Relaxed structures from a DFT study of these cases:
- 1-hexene adsorbed on amorphous HfO2 with 6.7 OH per nm²
- the reaction O-H* + BuCHCH2 → O-(BuCHCH2·H)* (BuCHCH2 = 1-hexene) on amorphous HfO2 with 6.7 OH per nm²

They can include metastable forms and reference structures, such as a clean host or a free molecule. Learned potentials proposed many of the starting structures, and made any amorphous part.

A slab (C6H26Hf28O63), relaxed in r2SCAN+rVV10 with the first 49 atoms held:
123
Lattice="11.0452 0 0 -0.3012 10.8186 0 0 0 35" pbc="T T F"
H 3.936 6.808 6
O 4.146 7.474 6.655
H 0.503 1.544 7.021
H 2.618 3.776 7.006
O 1.034 0.885 7.479
O 1.971 3.436 7.627
H 6.892 8.544 7.691
O 1.544 9.102 7.87
O 9.528 8.735 8.066
Hf 3.057 7.979 8.209
H 4.377 10.627 8.22
O 2.018 6.307 8.3
O 4.565 9.685 8.312
O 6.901 8.256 8.61
Hf -0.088 9.996 8.558
O 10.165 4.413 8.75
Hf 2.333 1.742 8.914
O 4.261 1.958 8.916
Hf 1.026 4.792 8.981
H 6.879 6.044 8.958
O 9.872 0.572 9.287
O 6.962 5.309 9.578
O 7.57 2.533 9.751
Hf 8.725 8.243 9.782
O 1.72 0.124 9.932
Hf 5.617 9.168 10.042
O 1.548 3.061 10.13
Hf 8.717 4.309 10.109
O 3.958 7.954 10.117
Hf 5.618 2.347 10.356
O 9.403 6.454 10.39
O 10.53 9.066 10.431
O 5.564 0.263 10.567
Hf 8.797 1.012 10.78
O 7.66 9.826 10.836
O 0.983 5.385 10.872
O 5.046 4.194 10.951
O 6.887 7.56 10.973
O 9.74 2.813 11.216
Hf 6.206 5.764 11.69
O 1.466 8.172 11.661
Hf 0.732 10.249 11.7
Hf -0.152 6.857 11.828
Hf 0.517 3.438 11.92
O 7.726 4.499 11.956
O 4.279 2.08 12.061
O 6.846 1.814 12.203
Hf 3.387 7.977 12.179
O 5.192 9.052 12.168
O 9.955 0.164 12.263
O 0.98 1.478 12.337
O 4.173 6.113 12.329
O 2.796 10.179 12.548
Hf 5.153 0.3 12.636
O 10.296 5.039 12.594
Hf 7.384 8.695 12.745
Hf 4.026 4.003 12.77
O 9.407 8.091 12.793
O 2.087 3.877 13.161
O 6.735 6.885 13.468
O 6.692 10.459 13.487
Hf 7.482 3.124 13.605
O 5.777 4.244 13.605
O 0.449 9.906 13.729
O 0.392 6.871 13.918
Hf 10.788 1.063 13.987
O -0.072 3.155 14.224
O 3.017 8.112 14.242
O 8.859 1.725 14.266
O 4.434 0.146 14.532
Hf 10.229 5.153 14.579
O 8.287 4.694 14.809
Hf 10.159 8.595 14.754
O 7.94 8.764 14.838
Hf 2.25 10.088 14.761
H 5.803 4.868 14.914
O 3.204 5.207 15.014
Hf 7.909 0.128 15.142
O 1.568 1.226 15.069
O 6.558 1.863 15.083
Hf 1.861 3.329 15.161
O 3.894 2.856 15.273
Hf 7.424 6.696 15.38
Hf 1.932 6.804 15.376
O 9.629 10.519 15.397
O 9.464 6.837 15.621
O 0.748 5.049 15.823
O 5.889 5.309 15.834
O 0.992 8.625 15.861
Hf 4.921 1.339 16.083
O 3.112 10.695 16.71
O 6.241 10.704 16.712
H 10.093 2.064 16.768
Hf 4.198 4.685 16.801
H 8.133 3.399 16.952
O 6.663 7.625 16.977
H 6.142 9.779 17.006
O 2.368 3.591 17.242
O 2.964 6.468 17.17
H 2.502 10.772 17.45
H 0.64 0.306 17.546
O 5.065 2.828 17.589
H 1.7 4.164 17.635
H 6.085 7.113 17.566
H 7.784 1.893 17.802
C 9.871 2.418 17.782
C 8.387 2.808 17.839
H 10.495 3.307 17.94
H 3.168 6.934 17.984
H 5.666 2.92 18.338
C 0.595 0.766 18.537
O 4.939 5.545 18.476
H 1.348 1.558 18.577
H 9.512 0.512 18.691
C 10.243 1.325 18.777
H 5.633 5.128 18.994
C 8.025 3.585 19.06
H 8.445 4.589 19.124
H 0.849 0.005 19.279
H 10.153 1.71 19.798
H 6.839 2.139 20.04
C 7.249 3.147 20.051
H 7.026 3.757 20.918

A slab (C6H26Hf28O63), relaxed in r2SCAN+rVV10 with the first 49 atoms held:
123
Lattice="11.0452 0 0 -0.3012 10.8186 0 0 0 35" pbc="T T F"
H 3.936 6.808 6
O 4.146 7.474 6.655
H 0.503 1.544 7.021
H 2.618 3.776 7.006
O 1.034 0.885 7.479
O 1.971 3.436 7.627
H 6.892 8.544 7.691
O 1.544 9.102 7.87
O 9.528 8.735 8.066
Hf 3.057 7.979 8.209
H 4.377 10.627 8.22
O 2.018 6.307 8.3
O 4.565 9.685 8.312
O 6.901 8.256 8.61
Hf -0.088 9.996 8.558
O 10.165 4.413 8.75
Hf 2.333 1.742 8.914
O 4.261 1.958 8.916
Hf 1.026 4.792 8.981
H 6.879 6.044 8.958
O 9.872 0.572 9.287
O 6.962 5.309 9.578
O 7.57 2.533 9.751
Hf 8.725 8.243 9.782
O 1.72 0.124 9.932
Hf 5.617 9.168 10.042
O 1.548 3.061 10.13
Hf 8.717 4.309 10.109
O 3.958 7.954 10.117
Hf 5.618 2.347 10.356
O 9.403 6.454 10.39
O 10.53 9.066 10.431
O 5.564 0.263 10.567
Hf 8.797 1.012 10.78
O 7.66 9.826 10.836
O 0.983 5.385 10.872
O 5.046 4.194 10.951
O 6.887 7.56 10.973
O 9.74 2.813 11.216
Hf 6.206 5.764 11.69
O 1.466 8.172 11.661
Hf 0.732 10.249 11.7
Hf -0.152 6.857 11.828
Hf 0.517 3.438 11.92
O 7.726 4.499 11.956
O 4.279 2.08 12.061
O 6.846 1.814 12.203
Hf 3.387 7.977 12.179
O 5.192 9.052 12.168
O 9.967 0.16 12.253
O 0.984 1.479 12.338
O 4.172 6.113 12.328
Hf 5.152 0.299 12.636
O 10.299 5.037 12.595
O 2.799 10.179 12.551
Hf 7.382 8.696 12.749
Hf 4.025 4.005 12.768
O 9.406 8.09 12.795
O 2.086 3.872 13.161
O 6.732 6.886 13.469
O 6.69 10.459 13.495
Hf 7.482 3.126 13.605
O 5.773 4.242 13.608
O 0.455 9.903 13.728
O 0.394 6.869 13.918
Hf 10.79 1.061 13.982
O 8.86 1.719 14.236
O -0.073 3.153 14.234
O 3.021 8.111 14.242
O 4.438 0.154 14.535
Hf 10.231 5.153 14.58
O 8.286 4.7 14.795
Hf 10.162 8.594 14.754
O 7.939 8.76 14.843
Hf 2.254 10.089 14.761
H 5.8 4.871 14.92
O 3.202 5.196 15.012
Hf 7.915 0.136 15.146
O 1.569 1.224 15.07
O 6.577 1.873 15.108
Hf 1.863 3.329 15.162
O 3.897 2.852 15.292
Hf 7.427 6.697 15.381
Hf 1.936 6.801 15.375
O 9.629 10.519 15.382
O 9.467 6.835 15.623
O 0.747 5.046 15.828
O 5.887 5.31 15.841
O 0.994 8.621 15.859
Hf 4.932 1.335 16.096
H 9.655 2.363 16.702
O 3.11 10.695 16.712
O 6.245 10.701 16.717
Hf 4.197 4.669 16.804
O 6.678 7.612 16.993
H 6.146 9.776 17.011
H 7.913 3.932 17.139
O 2.364 3.58 17.246
O 2.975 6.468 17.158
H 0.494 0.739 17.398
H 2.5 10.761 17.453
O 5.087 2.823 17.596
H 1.7 4.154 17.644
H 6.101 7.102 17.581
C 9.261 2.355 17.726
H 8.515 1.546 17.762
C 8.584 3.699 17.978
H 9.342 4.494 17.961
H 3.169 6.915 17.985
H 5.718 2.889 18.327
C 0.059 0.733 18.401
H 10.111 10.707 18.445
O 4.894 5.521 18.501
C 10.396 2.047 18.7
H 0.075 2.869 18.658
H 0.857 0.549 19.125
H 5.501 5.06 19.082
C 7.793 3.826 19.242
H 7.602 4.851 19.559
H 7.471 1.79 19.732
H 10.008 2.04 19.722
C 7.295 2.832 19.978
H 6.715 3.032 20.871

A slab (C6H26Hf28O63), relaxed in r2SCAN+rVV10 with the first 49 atoms held:
123
Lattice="11.0452 0 0 -0.3012 10.8186 0 0 0 35" pbc="T T F"
H 3.936 6.808 6
O 4.146 7.474 6.655
H 0.503 1.544 7.021
H 2.618 3.776 7.006
O 1.034 0.885 7.479
O 1.971 3.436 7.627
H 6.892 8.544 7.691
O 1.544 9.102 7.87
O 9.528 8.735 8.066
Hf 3.057 7.979 8.209
H 4.377 10.627 8.22
O 2.018 6.307 8.3
O 4.565 9.685 8.312
O 6.901 8.256 8.61
Hf -0.088 9.996 8.558
O 10.165 4.413 8.75
Hf 2.333 1.742 8.914
O 4.261 1.958 8.916
Hf 1.026 4.792 8.981
H 6.879 6.044 8.958
O 9.872 0.572 9.287
O 6.962 5.309 9.578
O 7.57 2.533 9.751
Hf 8.725 8.243 9.782
O 1.72 0.124 9.932
Hf 5.617 9.168 10.042
O 1.548 3.061 10.13
Hf 8.717 4.309 10.109
O 3.958 7.954 10.117
Hf 5.618 2.347 10.356
O 9.403 6.454 10.39
O 10.53 9.066 10.431
O 5.564 0.263 10.567
Hf 8.797 1.012 10.78
O 7.66 9.826 10.836
O 0.983 5.385 10.872
O 5.046 4.194 10.951
O 6.887 7.56 10.973
O 9.74 2.813 11.216
Hf 6.206 5.764 11.69
O 1.466 8.172 11.661
Hf 0.732 10.249 11.7
Hf -0.152 6.857 11.828
Hf 0.517 3.438 11.92
O 7.726 4.499 11.956
O 4.279 2.08 12.061
O 6.846 1.814 12.203
Hf 3.387 7.977 12.179
O 5.192 9.052 12.168
O 9.956 0.165 12.257
O 0.982 1.477 12.339
O 4.174 6.112 12.331
O 2.796 10.168 12.54
Hf 5.165 0.301 12.636
O 10.294 5.04 12.587
Hf 4.025 4.003 12.766
O 9.399 8.09 12.792
Hf 7.376 8.706 12.758
O 2.088 3.873 13.162
O 6.728 6.888 13.472
O 6.687 10.464 13.528
Hf 7.475 3.119 13.614
O 5.77 4.236 13.613
O 0.449 9.898 13.722
O 0.391 6.867 13.915
Hf 10.778 1.06 13.982
O -0.08 3.157 14.211
O 3.015 8.111 14.245
O 8.851 1.72 14.276
O 4.393 0.181 14.512
Hf 10.223 5.153 14.57
Hf 10.152 8.585 14.744
Hf 2.237 10.077 14.749
O 8.276 4.702 14.782
H 5.8 4.85 14.93
O 7.936 8.754 14.853
O 3.2 5.205 15.015
O 1.552 1.228 15.076
O 6.56 1.873 15.13
Hf 7.918 0.132 15.202
Hf 1.852 3.321 15.158
O 3.892 2.866 15.297
Hf 7.416 6.688 15.379
Hf 1.927 6.8 15.376
O 9.638 10.5 15.36
O 9.457 6.831 15.619
O 0.742 5.048 15.816
O 5.885 5.287 15.853
O 0.984 8.613 15.861
Hf 4.907 1.31 16.08
H 9.504 3.1 16.37
O 6.111 10.604 16.637
O 3.086 10.664 16.7
Hf 4.178 4.659 16.793
H 6.004 9.663 16.877
O 6.619 7.633 16.961
O 2.958 6.445 17.173
O 2.332 3.585 17.25
H 2.476 10.706 17.44
C 9.469 3.013 17.463
H 6.043 7.117 17.545
O 5.017 2.774 17.628
H 1.665 4.18 17.613
H 7.936 4.505 17.608
H 9.571 5.15 17.69
C 8.609 1.833 17.779
H 7.536 2.017 17.757
H 10.496 2.829 17.802
C 8.934 4.326 18.033
H 3.161 6.9 17.994
H 10.125 0.4 18.086
C 9.061 0.61 18.061
H 8.087 10.608 18.281
O 4.9 5.487 18.502
H 5.159 2.75 18.575
H 5.639 5.114 18.985
C 8.852 4.361 19.553
H 7.496 6.062 19.635
H 9.187 6.486 19.798
H 8.145 3.598 19.9
H 9.823 4.08 19.975
C 8.443 5.734 20.071
H 8.336 5.744 21.156

A slab (C6H26Hf28O63), relaxed in r2SCAN+rVV10 with the first 49 atoms held:
123
Lattice="11.0452 0 0 -0.3012 10.8186 0 0 0 35" pbc="T T F"
H 3.936 6.808 6
O 4.146 7.474 6.655
H 0.503 1.544 7.021
H 2.618 3.776 7.006
O 1.034 0.885 7.479
O 1.971 3.436 7.627
H 6.892 8.544 7.691
O 1.544 9.102 7.87
O 9.528 8.735 8.066
Hf 3.057 7.979 8.209
H 4.377 10.627 8.22
O 2.018 6.307 8.3
O 4.565 9.685 8.312
O 6.901 8.256 8.61
Hf -0.088 9.996 8.558
O 10.165 4.413 8.75
Hf 2.333 1.742 8.914
O 4.261 1.958 8.916
Hf 1.026 4.792 8.981
H 6.879 6.044 8.958
O 9.872 0.572 9.287
O 6.962 5.309 9.578
O 7.57 2.533 9.751
Hf 8.725 8.243 9.782
O 1.72 0.124 9.932
Hf 5.617 9.168 10.042
O 1.548 3.061 10.13
Hf 8.717 4.309 10.109
O 3.958 7.954 10.117
Hf 5.618 2.347 10.356
O 9.403 6.454 10.39
O 10.53 9.066 10.431
O 5.564 0.263 10.567
Hf 8.797 1.012 10.78
O 7.66 9.826 10.836
O 0.983 5.385 10.872
O 5.046 4.194 10.951
O 6.887 7.56 10.973
O 9.74 2.813 11.216
Hf 6.206 5.764 11.69
O 1.466 8.172 11.661
Hf 0.732 10.249 11.7
Hf -0.152 6.857 11.828
Hf 0.517 3.438 11.92
O 7.726 4.499 11.956
O 4.279 2.08 12.061
O 6.846 1.814 12.203
Hf 3.387 7.977 12.179
O 5.192 9.052 12.168
O 9.956 0.166 12.262
O 0.982 1.477 12.338
O 4.175 6.113 12.331
O 2.794 10.179 12.547
Hf 5.153 0.3 12.636
O 10.294 5.04 12.593
Hf 7.383 8.695 12.746
Hf 4.029 4.001 12.775
O 9.406 8.092 12.793
O 2.088 3.883 13.157
O 6.737 6.884 13.468
O 6.694 10.459 13.487
Hf 7.484 3.126 13.602
O 5.782 4.248 13.605
O 0.448 9.905 13.728
O 0.392 6.873 13.918
Hf 10.786 1.063 13.986
O -0.07 3.156 14.214
O 3.018 8.112 14.241
O 8.86 1.728 14.271
O 4.434 0.137 14.531
Hf 10.231 5.153 14.578
O 8.29 4.69 14.814
Hf 10.158 8.594 14.753
O 7.939 8.761 14.84
Hf 2.247 10.085 14.76
H 5.807 4.867 14.914
O 3.211 5.207 15.013
Hf 7.908 0.129 15.144
O 1.562 1.224 15.075
O 6.556 1.862 15.078
O 3.894 2.851 15.249
Hf 1.862 3.327 15.154
Hf 7.426 6.694 15.381
Hf 1.935 6.802 15.374
O 9.626 10.519 15.391
O 9.466 6.835 15.622
O 0.756 5.049 15.815
O 5.892 5.307 15.835
O 0.993 8.623 15.861
Hf 4.919 1.339 16.076
O 3.103 10.699 16.709
O 6.232 10.702 16.708
H 10.501 2.299 16.802
Hf 4.202 4.683 16.799
H 8.232 3.041 16.861
O 6.664 7.62 16.979
H 6.127 9.776 16.999
O 2.381 3.575 17.234
O 2.967 6.466 17.166
H 2.496 10.765 17.451
O 5.081 2.831 17.573
H 1.71 4.136 17.639
H 6.089 7.108 17.57
H 0.056 0.064 17.764
H 8.291 1.548 17.811
C 8.616 2.594 17.786
C 10.149 2.682 17.768
H 10.433 3.74 17.807
H 3.162 6.926 17.986
H 5.752 2.896 18.267
O 4.929 5.546 18.481
C 10.718 0.394 18.733
H 9.679 0.06 18.798
C 10.846 1.906 18.884
H 0.861 2.175 18.879
C 8.023 3.32 18.948
H 8.235 4.389 18.989
H 5.585 5.11 19.029
H -0.076 10.692 19.518
H 7.079 1.702 19.918
H 10.447 2.224 19.853
C 7.291 2.767 19.915
H 6.904 3.35 20.742

A slab (C6H26Hf28O63), relaxed in r2SCAN+rVV10 with the first 49 atoms held:
123
Lattice="11.0452 0 0 -0.3012 10.8186 0 0 0 35" pbc="T T F"
H 3.936 6.808 6
O 4.146 7.474 6.655
H 0.503 1.544 7.021
H 2.618 3.776 7.006
O 1.034 0.885 7.479
O 1.971 3.436 7.627
H 6.892 8.544 7.691
O 1.544 9.102 7.87
O 9.528 8.735 8.066
Hf 3.057 7.979 8.209
H 4.377 10.627 8.22
O 2.018 6.307 8.3
O 4.565 9.685 8.312
O 6.901 8.256 8.61
Hf -0.088 9.996 8.558
O 10.165 4.413 8.75
Hf 2.333 1.742 8.914
O 4.261 1.958 8.916
Hf 1.026 4.792 8.981
H 6.879 6.044 8.958
O 9.872 0.572 9.287
O 6.962 5.309 9.578
O 7.57 2.533 9.751
Hf 8.725 8.243 9.782
O 1.72 0.124 9.932
Hf 5.617 9.168 10.042
O 1.548 3.061 10.13
Hf 8.717 4.309 10.109
O 3.958 7.954 10.117
Hf 5.618 2.347 10.356
O 9.403 6.454 10.39
O 10.53 9.066 10.431
O 5.564 0.263 10.567
Hf 8.797 1.012 10.78
O 7.66 9.826 10.836
O 0.983 5.385 10.872
O 5.046 4.194 10.951
O 6.887 7.56 10.973
O 9.74 2.813 11.216
Hf 6.206 5.764 11.69
O 1.466 8.172 11.661
Hf 0.732 10.249 11.7
Hf -0.152 6.857 11.828
Hf 0.517 3.438 11.92
O 7.726 4.499 11.956
O 4.279 2.08 12.061
O 6.846 1.814 12.203
Hf 3.387 7.977 12.179
O 5.192 9.052 12.168
O 9.968 0.162 12.249
O 0.986 1.48 12.341
O 4.174 6.113 12.328
O 2.798 10.171 12.545
Hf 5.163 0.302 12.638
O 10.296 5.037 12.594
Hf 4.025 4.005 12.761
O 9.4 8.09 12.787
Hf 7.376 8.704 12.755
O 2.089 3.872 13.161
O 6.732 6.884 13.47
O 6.686 10.462 13.521
Hf 7.476 3.122 13.611
O 5.767 4.24 13.611
O 0.452 9.899 13.724
O 0.388 6.869 13.917
Hf 10.785 1.06 13.979
O 8.856 1.721 14.24
O -0.075 3.153 14.228
O 3.014 8.108 14.244
O 4.405 0.179 14.521
Hf 10.219 5.147 14.579
Hf 10.151 8.581 14.739
O 8.279 4.685 14.814
O 7.939 8.755 14.845
Hf 2.242 10.081 14.756
H 5.795 4.857 14.931
O 3.197 5.199 15.017
O 1.559 1.224 15.083
O 6.556 1.87 15.105
Hf 7.922 0.147 15.181
Hf 1.86 3.328 15.16
O 3.894 2.859 15.326
Hf 7.413 6.692 15.38
Hf 1.925 6.801 15.378
O 9.634 10.502 15.358
O 9.453 6.829 15.619
O 0.741 5.048 15.819
O 5.88 5.296 15.852
O 0.983 8.616 15.864
Hf 4.923 1.309 16.093
O 3.115 10.65 16.705
O 6.185 10.645 16.68
H 10.434 2.123 16.837
Hf 4.181 4.662 16.802
H 6.087 9.705 16.931
O 6.617 7.645 16.953
H 8.133 2.837 17.097
O 2.33 3.6 17.25
O 2.958 6.453 17.17
H 6.034 7.137 17.536
H 2.534 10.663 17.47
C 9.804 1.63 17.58
O 5.024 2.786 17.628
H 1.659 4.187 17.619
C 8.541 2.038 17.706
H 10.32 10.513 17.684
H 3.164 6.91 17.989
H 1.421 1.291 18.061
C 10.472 0.545 18.357
H 7.885 1.581 18.441
H 5.403 2.795 18.508
O 4.901 5.513 18.497
C 0.796 0.961 18.9
H 5.643 5.181 19.005
H 9.817 0.212 19.17
H 1.278 0.081 19.343
H 0.29 2.966 19.484
H 2.786 2.735 19.655
C 0.748 2.078 19.935
C 2.131 2.424 20.471
H 0.087 1.782 20.758
H 2.586 1.558 20.96
H 2.091 3.234 21.201

A slab (C6H26Hf28O63), relaxed in r2SCAN+rVV10 with the first 49 atoms held:
123
Lattice="11.0452 0 0 -0.3012 10.8186 0 0 0 35" pbc="T T F"
H 3.936 6.808 6
O 4.146 7.474 6.655
H 0.503 1.544 7.021
H 2.618 3.776 7.006
O 1.034 0.885 7.479
O 1.971 3.436 7.627
H 6.892 8.544 7.691
O 1.544 9.102 7.87
O 9.528 8.735 8.066
Hf 3.057 7.979 8.209
H 4.377 10.627 8.22
O 2.018 6.307 8.3
O 4.565 9.685 8.312
O 6.901 8.256 8.61
Hf -0.088 9.996 8.558
O 10.165 4.413 8.75
Hf 2.333 1.742 8.914
O 4.261 1.958 8.916
Hf 1.026 4.792 8.981
H 6.879 6.044 8.958
O 9.872 0.572 9.287
O 6.962 5.309 9.578
O 7.57 2.533 9.751
Hf 8.725 8.243 9.782
O 1.72 0.124 9.932
Hf 5.617 9.168 10.042
O 1.548 3.061 10.13
Hf 8.717 4.309 10.109
O 3.958 7.954 10.117
Hf 5.618 2.347 10.356
O 9.403 6.454 10.39
O 10.53 9.066 10.431
O 5.564 0.263 10.567
Hf 8.797 1.012 10.78
O 7.66 9.826 10.836
O 0.983 5.385 10.872
O 5.046 4.194 10.951
O 6.887 7.56 10.973
O 9.74 2.813 11.216
Hf 6.206 5.764 11.69
O 1.466 8.172 11.661
Hf 0.732 10.249 11.7
Hf -0.152 6.857 11.828
Hf 0.517 3.438 11.92
O 7.726 4.499 11.956
O 4.279 2.08 12.061
O 6.846 1.814 12.203
Hf 3.387 7.977 12.179
O 5.192 9.052 12.168
O 9.964 0.163 12.257
O 0.984 1.48 12.339
O 4.175 6.114 12.33
O 2.799 10.177 12.55
Hf 5.152 0.299 12.634
O 10.295 5.038 12.591
Hf 7.381 8.698 12.748
Hf 4.027 4.002 12.765
O 9.405 8.092 12.789
O 2.088 3.882 13.16
O 6.737 6.884 13.471
O 6.687 10.461 13.495
Hf 7.483 3.126 13.606
O 5.774 4.242 13.605
O 0.453 9.905 13.728
O 0.389 6.872 13.919
Hf 10.79 1.063 13.987
O 8.859 1.721 14.246
O -0.071 3.156 14.227
O 3.012 8.111 14.244
O 4.43 0.157 14.531
Hf 10.223 5.154 14.574
Hf 10.154 8.595 14.749
O 8.285 4.691 14.807
O 7.943 8.765 14.835
Hf 2.248 10.085 14.761
H 5.802 4.856 14.924
O 3.198 5.21 15.023
Hf 7.915 0.134 15.146
O 1.573 1.23 15.068
O 6.57 1.877 15.109
Hf 1.865 3.335 15.159
O 3.9 2.861 15.288
Hf 7.412 6.695 15.383
Hf 1.924 6.806 15.382
O 9.632 10.517 15.385
O 9.456 6.839 15.62
O 0.738 5.051 15.823
O 5.886 5.295 15.844
O 0.988 8.623 15.863
Hf 4.924 1.33 16.087
O 3.111 10.68 16.709
O 6.235 10.697 16.705
H 9.94 2.589 16.788
Hf 4.185 4.684 16.809
O 6.602 7.677 16.926
H 6.135 9.764 16.977
H 7.592 3.203 17.158
O 2.344 3.596 17.244
O 2.937 6.451 17.19
H 9.009 1.252 17.446
H 6.025 7.17 17.519
H 2.51 10.736 17.458
H 0.955 1.213 17.583
O 5.006 2.804 17.614
H 1.669 4.174 17.621
H 9.325 5.065 17.568
C 9.427 2.239 17.694
C 8.271 3.185 18.02
H 3.163 6.942 17.984
H 10.978 0.001 18.347
C 8.686 4.587 18.312
C 0.415 0.97 18.502
H 5.439 2.845 18.468
O 4.976 5.549 18.455
C 10.433 2.049 18.821
H 5.847 5.31 18.788
H 7.71 2.785 18.875
H 10.935 3.001 19.024
H 1.143 0.868 19.311
C 8.323 5.295 19.378
H 8.629 6.326 19.507
H 9.893 1.792 19.74
H 7.714 4.857 20.165

A slab (C6H26Hf28O63), relaxed in r2SCAN+rVV10 with the first 49 atoms held:
123
Lattice="11.0452 0 0 -0.3012 10.8186 0 0 0 35" pbc="T T F"
H 3.936 6.808 6
O 4.146 7.474 6.655
H 0.503 1.544 7.021
H 2.618 3.776 7.006
O 1.034 0.885 7.479
O 1.971 3.436 7.627
H 6.892 8.544 7.691
O 1.544 9.102 7.87
O 9.528 8.735 8.066
Hf 3.057 7.979 8.209
H 4.377 10.627 8.22
O 2.018 6.307 8.3
O 4.565 9.685 8.312
O 6.901 8.256 8.61
Hf -0.088 9.996 8.558
O 10.165 4.413 8.75
Hf 2.333 1.742 8.914
O 4.261 1.958 8.916
Hf 1.026 4.792 8.981
H 6.879 6.044 8.958
O 9.872 0.572 9.287
O 6.962 5.309 9.578
O 7.57 2.533 9.751
Hf 8.725 8.243 9.782
O 1.72 0.124 9.932
Hf 5.617 9.168 10.042
O 1.548 3.061 10.13
Hf 8.717 4.309 10.109
O 3.958 7.954 10.117
Hf 5.618 2.347 10.356
O 9.403 6.454 10.39
O 10.53 9.066 10.431
O 5.564 0.263 10.567
Hf 8.797 1.012 10.78
O 7.66 9.826 10.836
O 0.983 5.385 10.872
O 5.046 4.194 10.951
O 6.887 7.56 10.973
O 9.74 2.813 11.216
Hf 6.206 5.764 11.69
O 1.466 8.172 11.661
Hf 0.732 10.249 11.7
Hf -0.152 6.857 11.828
Hf 0.517 3.438 11.92
O 7.726 4.499 11.956
O 4.279 2.08 12.061
O 6.846 1.814 12.203
Hf 3.387 7.977 12.179
O 5.192 9.052 12.168
O 9.964 0.169 12.258
O 4.188 6.127 12.339
O 0.992 1.482 12.351
Hf 5.149 0.3 12.633
O 10.288 5.04 12.591
O 2.795 10.189 12.558
Hf 7.384 8.69 12.747
Hf 4.041 3.979 12.827
O 9.404 8.107 12.81
O 2.073 3.95 13.121
O 6.775 6.875 13.452
O 6.712 10.463 13.483
Hf 7.495 3.148 13.579
O 5.818 4.305 13.62
O 0.455 9.915 13.729
O 0.396 6.873 13.914
Hf 10.779 1.058 13.985
O -0.067 3.156 14.196
O 8.857 1.738 14.277
O 3.029 8.125 14.259
O 4.489 0.072 14.544
Hf 10.288 5.17 14.575
O 8.319 4.735 14.808
Hf 10.185 8.601 14.753
Hf 2.267 10.075 14.757
O 3.866 2.775 14.881
H 5.761 5.002 14.886
O 3.265 5.205 14.945
O 7.9 8.732 14.892
Hf 7.886 0.154 15.141
O 1.537 1.224 15.088
O 6.557 1.907 15.058
Hf 1.873 3.295 15.074
Hf 7.513 6.652 15.345
O 9.598 10.514 15.383
Hf 1.979 6.82 15.454
O 9.531 6.844 15.642
O 0.805 5.018 15.814
O 5.842 5.484 15.799
O 0.992 8.645 15.852
Hf 4.864 1.454 15.98
O 6.51 0.034 16.737
O 3.106 10.798 16.697
Hf 4.109 4.95 16.761
O 2.511 3.532 17.129
O 2.982 6.503 17.149
H 5.96 9.993 17.097
O 7.066 7.253 17.28
H 2.776 0.093 17.414
O 5.069 3.015 17.434
H 1.775 4.006 17.538
H 5.941 3.182 17.805
H 7.749 7.726 17.761
H 6.114 6.342 18.025
O 5.432 5.684 18.421
H 0.366 4.307 19.209
H 2.656 5.417 19.163
H 3.761 7.538 19.353
H 5.407 8.152 19.53
H 2.462 3.021 19.838
C 5.222 6.024 19.815
C 4.682 7.439 19.926
H 4.686 3.983 20.09
C 0.571 3.977 20.233
C 2.84 5.099 20.195
H 6.212 5.969 20.284
H 0.032 3.042 20.393
C 2.066 3.818 20.477
C 4.339 4.957 20.452
H 2.436 5.913 20.808
H 0.14 4.731 20.897
H 4.491 7.69 20.972
H 2.24 3.501 21.511
H 4.522 4.966 21.532
